Relaxed crystal structures

Ba(SH)2 (P-3m1), relaxed in r2SCAN+rVV10:
{"group": "P-3m1", "cell": {"a": 4.946, "c": 5.799}, "sites": [["Ba", "1a", 0, 0, 0], ["H", "2d", "1/3", "2/3", 0.4728], ["S", "2d", "1/3", "2/3", 0.2412]]}

CsPOS2 (Immm), relaxed in r2SCAN+rVV10:
{"group": "Immm", "cell": {"a": 6.91, "b": 9.009, "c": 9.172}, "sites": [["Cs", "4i", 0, 0, 0.2522], ["P", "4g", 0, 0.3643, 0], ["O", "4j", 0.5, 0, 0.3765], ["S", "8n", 0.2434, 0.2539, 0]]}

Al2CS (R-3m), relaxed in r2SCAN+rVV10:
{"group": "R-3m", "cell": {"a": 3.492, "c": 35.161}, "sites": [["Al", "6c", 0, 0, 0.2436], ["Al", "6c", 0, 0, 0.3583], ["C", "6c", 0, 0, 0.2985], ["S", "6c", 0, 0, 0.1203]]}

CsPOS2 (Pnna), relaxed in r2SCAN+rVV10:
{"group": "Pnna", "cell": {"a": 9.46, "b": 4.389, "c": 12.573}, "sites": [["Cs", "4c", 0.25, 0, 0.051], ["P", "4d", 0.6416, 0.25, 0.25], ["O", "4c", 0.25, 0, 0.8004], ["S", "8e", 0.0393, 0.0733, 0.6288]]}
